Relaxed structures from a DFT study of cyclo[C(CH2CH3)(SiI)CHCHCHCH] adsorbed on Ni-terminated δ-Ni2Si(100) (axes b < a < c)

They can include metastable forms and reference structures, such as a clean host or a free molecule. Learned potentials proposed many of the starting structures, and made any amorphous part.

A slab (C7H9INi48Si25), relaxed in rev-vdW-DF2 with the first 32 atoms held:
90
Lattice="10.2355 0 0 -0.551 10.2207 0 0 0 25" pbc="T T F"
Ni 0.311 1.679 6
Ni 7.85 4.234 6
Ni 5.154 6.789 6
Ni 2.457 9.344 6
Ni 4.737 0.949 6.646
Ni 2.041 3.504 6.646
Ni 9.58 6.059 6.646
Ni 6.883 8.614 6.646
Si 9.008 0.055 6.872
Si 6.311 2.61 6.872
Si 3.615 5.165 6.872
Si 0.918 7.72 6.872
Si 2.542 1.332 7.232
Si -0.155 3.887 7.232
Si 7.384 6.443 7.232
Si 4.687 8.998 7.232
Ni 8.507 2.226 7.459
Ni 5.81 4.782 7.459
Ni 3.114 7.337 7.459
Ni 0.417 9.892 7.459
Ni 6.777 0.401 8.104
Ni 4.081 2.956 8.104
Ni 1.384 5.511 8.104
Ni 8.923 8.067 8.104
Ni 0.762 2.154 8.508
Ni 8.3 4.709 8.508
Ni 5.604 7.264 8.508
Ni 2.907 9.819 8.508
Ni 9.268 0.329 9.154
Ni 6.571 2.884 9.154
Ni 3.874 5.439 9.154
Ni 1.178 7.994 9.154
Si 2.311 3.768 9.305
Si 9.833 6.332 9.296
Si 7.133 8.894 9.346
Si 4.996 1.215 9.36
Si 0.663 10.154 9.711
Si 8.745 2.475 9.787
Si 6.052 5.032 9.783
Si 3.351 7.596 9.767
Ni 2.78 1.572 9.935
Ni 0.096 4.146 9.887
Ni 7.635 6.711 9.929
Ni 4.914 9.242 9.962
Ni 7.164 0.871 10.515
Ni 4.529 3.375 10.529
Ni 1.857 5.969 10.591
Ni 9.38 8.607 10.652
Ni 7.911 4.302 11.037
Ni 5.161 6.826 11.048
Ni 0.347 1.602 11.084
Ni 2.381 9.351 11.067
Ni 1.996 3.469 11.519
Ni 9.586 6.049 11.528
Ni 4.692 0.898 11.601
Ni 6.891 8.562 11.581
Si 0.869 7.695 11.972
Si 8.959 0.014 12.064
Si 3.58 5.091 12.072
Ni 8.45 2.214 12.203
Si -0.19 3.841 12.183
Ni 5.813 4.743 12.215
Si 2.513 1.307 12.251
Si 6.212 2.518 12.314
Si 7.402 6.421 12.267
Si 4.689 8.969 12.306
Ni 3.121 7.324 12.4
Ni 0.421 9.888 12.705
Ni 6.771 0.352 12.858
Ni 4.013 2.944 12.873
Ni 1.335 5.439 12.964
Ni 8.954 7.984 13.063
Si 2.022 7.189 14.262
H 9.997 0.989 14.642
C -0.469 10.168 14.617
C 8.855 9.031 14.845
C 0.863 9.722 14.757
H 2.251 0.166 14.972
H 7.789 9.14 15.05
C 9.631 7.885 15.1
C 0.845 8.303 15.301
I 1.733 4.821 15.465
H 9.253 6.956 15.529
H 3.351 7.899 16.628
H 2.954 9.628 16.711
C 1.212 8.301 16.809
C 2.674 8.636 17.093
H 0.97 7.309 17.224
H 0.547 9.027 17.312
H 2.872 8.624 18.174

A slab (C7H9INi48Si25), relaxed in rev-vdW-DF2 with the first 32 atoms held:
90
Lattice="10.2355 0 0 -0.551 10.2207 0 0 0 25" pbc="T T F"
Ni 0.311 1.679 6
Ni 7.85 4.234 6
Ni 5.154 6.789 6
Ni 2.457 9.344 6
Ni 4.737 0.949 6.646
Ni 2.041 3.504 6.646
Ni 9.58 6.059 6.646
Ni 6.883 8.614 6.646
Si 9.008 0.055 6.872
Si 6.311 2.61 6.872
Si 3.615 5.165 6.872
Si 0.918 7.72 6.872
Si 2.542 1.332 7.232
Si -0.155 3.887 7.232
Si 7.384 6.443 7.232
Si 4.687 8.998 7.232
Ni 8.507 2.226 7.459
Ni 5.81 4.782 7.459
Ni 3.114 7.337 7.459
Ni 0.417 9.892 7.459
Ni 6.777 0.401 8.104
Ni 4.081 2.956 8.104
Ni 1.384 5.511 8.104
Ni 8.923 8.067 8.104
Ni 0.762 2.154 8.508
Ni 8.3 4.709 8.508
Ni 5.604 7.264 8.508
Ni 2.907 9.819 8.508
Ni 9.268 0.329 9.154
Ni 6.571 2.884 9.154
Ni 3.874 5.439 9.154
Ni 1.178 7.994 9.154
Si 2.307 3.768 9.345
Si 9.838 6.327 9.295
Si 7.132 8.898 9.304
Si 4.99 1.221 9.359
Si 3.361 7.597 9.712
Si 8.745 2.48 9.783
Si 6.045 5.033 9.787
Si 0.663 10.143 9.767
Ni 0.099 4.152 9.928
Ni 7.628 6.707 9.887
Ni 4.914 9.248 9.935
Ni 2.774 1.572 9.96
Ni 7.171 0.87 10.529
Ni 4.529 3.367 10.515
Ni 9.356 8.565 10.593
Ni 1.897 5.999 10.651
Ni 7.915 4.296 11.037
Ni 0.349 1.683 11.051
Ni 5.074 6.821 11.085
Ni 2.465 9.271 11.067
Ni 9.569 6.063 11.526
Ni 6.851 8.567 11.518
Ni 4.69 0.9 11.6
Ni 1.988 3.508 11.579
Si 0.892 7.67 11.976
Si 8.939 0.014 12.074
Si 3.575 5.115 12.061
Ni 8.469 2.225 12.215
Ni 5.8 4.724 12.202
Si 7.34 6.404 12.183
Si 2.514 1.332 12.303
Si 6.226 2.505 12.313
Si -0.178 3.903 12.265
Si 4.663 8.967 12.251
Ni 0.406 9.896 12.413
Ni 3.105 7.342 12.704
Ni 6.769 0.332 12.873
Ni 4.032 2.948 12.856
Ni 8.856 8.011 12.963
Ni 1.298 5.536 13.061
Si 0.326 8.79 14.279
H 4.498 6.214 14.633
C 3.438 6.47 14.608
C 2.359 5.489 14.835
C 2.909 7.771 14.76
H 2.535 4.431 15.033
H 3.518 8.649 14.984
C 1.17 6.191 15.105
C 1.499 7.661 15.311
H 0.269 5.751 15.535
I 8.195 8.37 15.453
C 1.472 8.063 16.816
H 1.693 9.143 16.883
H 0.444 7.932 17.188
H 3.489 7.437 17.406
H 2.238 6.205 17.679
C 2.442 7.285 17.706
H 2.341 7.618 18.748

A slab (C7H9INi48Si25), relaxed in rev-vdW-DF2 with the first 32 atoms held:
90
Lattice="10.2355 0 0 -0.551 10.2207 0 0 0 25" pbc="T T F"
Ni 0.311 1.679 6
Ni 7.85 4.234 6
Ni 5.154 6.789 6
Ni 2.457 9.344 6
Ni 4.737 0.949 6.646
Ni 2.041 3.504 6.646
Ni 9.58 6.059 6.646
Ni 6.883 8.614 6.646
Si 9.008 0.055 6.872
Si 6.311 2.61 6.872
Si 3.615 5.165 6.872
Si 0.918 7.72 6.872
Si 2.542 1.332 7.232
Si -0.155 3.887 7.232
Si 7.384 6.443 7.232
Si 4.687 8.998 7.232
Ni 8.507 2.226 7.459
Ni 5.81 4.782 7.459
Ni 3.114 7.337 7.459
Ni 0.417 9.892 7.459
Ni 6.777 0.401 8.104
Ni 4.081 2.956 8.104
Ni 1.384 5.511 8.104
Ni 8.923 8.067 8.104
Ni 0.762 2.154 8.508
Ni 8.3 4.709 8.508
Ni 5.604 7.264 8.508
Ni 2.907 9.819 8.508
Ni 9.268 0.329 9.154
Ni 6.571 2.884 9.154
Ni 3.874 5.439 9.154
Ni 1.178 7.994 9.154
Si 5 1.227 9.311
Si 2.3 3.783 9.349
Si 9.828 6.324 9.309
Si 7.145 8.886 9.349
Si 3.371 7.604 9.714
Si 0.669 10.164 9.713
Si 8.751 2.459 9.804
Si 6.031 5.031 9.801
Ni 2.777 1.594 9.919
Ni 0.087 4.134 9.933
Ni 7.616 6.696 9.936
Ni 4.934 9.255 9.928
Ni 7.202 0.824 10.552
Ni 4.491 3.393 10.587
Ni 1.914 5.986 10.564
Ni 9.361 8.637 10.575
Ni 2.42 9.312 11.004
Ni 0.341 1.567 11.115
Ni 7.867 4.248 11.056
Ni 5.052 6.803 11.104
Ni 4.65 0.879 11.533
Ni 9.531 6.011 11.528
Ni 2 3.49 11.59
Ni 6.89 8.579 11.594
Si 0.856 7.663 11.846
Si 6.275 2.552 12.062
Si 2.462 1.318 12.22
Si 3.518 5.131 12.206
Si 4.694 8.892 12.204
Ni 8.483 2.169 12.256
Si -0.176 3.867 12.276
Ni 5.766 4.756 12.262
Si 7.37 6.418 12.277
Si 8.416 10.182 12.277
Ni 3.024 7.411 12.629
Ni 0.496 9.808 12.662
Ni 6.631 0.352 12.932
Ni 1.303 5.548 12.895
Ni 8.964 7.987 12.91
Ni 4.048 2.849 12.988
Si 4.628 0.758 13.92
C 1.834 7.577 14.355
C 0.737 8.603 14.372
C 3.09 8.265 14.493
C 1.338 9.897 14.538
H 1.653 6.597 14.833
H -0.233 8.339 14.836
C 2.824 9.73 14.84
H 1.353 0.5 15.023
H 3.952 7.78 14.963
I 4.616 3.032 15.467
C 3.051 9.901 16.382
H 4.136 9.84 16.576
H 3.298 0.703 16.652
H 2.657 7.871 17.129
H 1.231 8.933 17.13
C 2.319 8.905 17.285
H 2.509 9.16 18.337

A slab (C7H9INi48Si25), relaxed in rev-vdW-DF2 with the first 32 atoms held:
90
Lattice="10.2355 0 0 -0.551 10.2207 0 0 0 25" pbc="T T F"
Ni 0.311 1.679 6
Ni 7.85 4.234 6
Ni 5.154 6.789 6
Ni 2.457 9.344 6
Ni 4.737 0.949 6.646
Ni 2.041 3.504 6.646
Ni 9.58 6.059 6.646
Ni 6.883 8.614 6.646
Si 9.008 0.055 6.872
Si 6.311 2.61 6.872
Si 3.615 5.165 6.872
Si 0.918 7.72 6.872
Si 2.542 1.332 7.232
Si -0.155 3.887 7.232
Si 7.384 6.443 7.232
Si 4.687 8.998 7.232
Ni 8.507 2.226 7.459
Ni 5.81 4.782 7.459
Ni 3.114 7.337 7.459
Ni 0.417 9.892 7.459
Ni 6.777 0.401 8.104
Ni 4.081 2.956 8.104
Ni 1.384 5.511 8.104
Ni 8.923 8.067 8.104
Ni 0.762 2.154 8.508
Ni 8.3 4.709 8.508
Ni 5.604 7.264 8.508
Ni 2.907 9.819 8.508
Ni 9.268 0.329 9.154
Ni 6.571 2.884 9.154
Ni 3.874 5.439 9.154
Ni 1.178 7.994 9.154
Si 5.001 1.226 9.311
Si 2.298 3.781 9.35
Si 9.831 6.322 9.311
Si 7.148 8.888 9.349
Si 3.371 7.604 9.71
Si 0.67 10.163 9.714
Si 8.744 2.46 9.8
Si 6.029 5.039 9.806
Ni 2.785 1.591 9.927
Ni 0.087 4.133 9.936
Ni 7.618 6.697 9.932
Ni 4.936 9.246 9.919
Ni 4.483 3.402 10.549
Ni 7.191 0.834 10.588
Ni 1.931 5.982 10.577
Ni 9.37 8.621 10.565
Ni 2.424 9.303 11.006
Ni 0.331 1.578 11.103
Ni 7.862 4.251 11.056
Ni 5.034 6.813 11.118
Ni 4.671 0.86 11.533
Ni 9.533 6.006 11.529
Ni 2.008 3.507 11.593
Ni 6.866 8.57 11.587
Si 0.862 7.652 11.856
Si 6.256 2.571 12.072
Si 2.437 1.331 12.204
Si 4.671 8.92 12.22
Si 8.426 10.175 12.203
Ni 8.483 2.179 12.261
Si -0.179 3.868 12.275
Ni 5.752 4.755 12.257
Si 3.522 5.123 12.279
Si 7.361 6.418 12.274
Ni 0.493 9.804 12.632
Ni 3.021 7.414 12.676
Ni 4.043 2.815 12.928
Ni 1.301 5.541 12.907
Ni 8.958 7.984 12.892
Ni 6.668 0.36 12.987
Si 4.56 0.85 13.923
C 1.825 7.607 14.4
C 0.736 8.636 14.377
C 3.082 8.288 14.54
C 1.342 9.935 14.491
H -0.235 8.401 14.848
C 2.822 9.765 14.838
H 1.349 0.547 14.946
H 1.629 6.625 14.866
H 3.94 7.811 15.025
I 6.833 0.852 15.481
C 2.943 9.936 16.39
H 3.857 1.873 16.477
H 2.158 1.423 16.727
H 3.96 9.635 16.686
C 3.195 1.115 16.923
H 2.251 9.207 16.851
H 3.347 1.141 18.012
